Relaxed crystal structures

InSbO4 (P2/c), relaxed in r2SCAN+rVV10:
{"group": "P2/c", "cell": {"a": 4.804, "b": 5.742, "c": 5.217, "beta": 92.9}, "sites": [["In", "2e", 0, 0.1711, 0.25], ["Sb", "2f", 0.5, 0.6619, 0.25], ["O", "4g", 0.2416, 0.1172, 0.5953], ["O", "4g", 0.2813, 0.4012, 0.0627]]}

InSbO4 (P21/c), relaxed in r2SCAN+rVV10:
{"group": "P2_1/c", "cell": {"a": 5.737, "b": 4.785, "c": 5.678, "beta": 111.07}, "sites": [["Sb", "2a", 0, 0, 0], ["In", "2d", 0.5, 0, 0.5], ["O", "4e", 0.8624, 0.2846, 0.1745], ["O", "4e", 0.3289, 0.3277, 0.6314]]}

InAsO4 (P21/c), relaxed in r2SCAN+rVV10:
{"group": "P2_1/c", "cell": {"a": 5.441, "b": 4.663, "c": 5.351, "beta": 109.48}, "sites": [["As", "2a", 0, 0, 0], ["In", "2d", 0.5, 0, 0.5], ["O", "4e", 0.8724, 0.2739, 0.1901], ["O", "4e", 0.3168, 0.3511, 0.61]]}

InSbO4 (P-421m), relaxed in r2SCAN+rVV10:
{"group": "P-42_1m", "cell": {"a": 4.744, "c": 6.46}, "sites": [["In", "2c", 0, 0.5, 0.1216], ["Sb", "2c", 0, 0.5, 0.6222], ["O", "4e", 0.3111, 0.8111, 0.1474], ["O", "4e", 0.3005, 0.8005, 0.6083]]}

InGaTeO6 (P312), relaxed in r2SCAN+rVV10:
{"group": "P312", "cell": {"a": 5.069, "c": 4.579}, "sites": [["In", "1a", 0, 0, 0], ["Ga", "1d", "1/3", "2/3", 0.5], ["Te", "1f", "2/3", "1/3", 0.5], ["O", "6l", 0.3596, 0.0066, 0.2695]]}
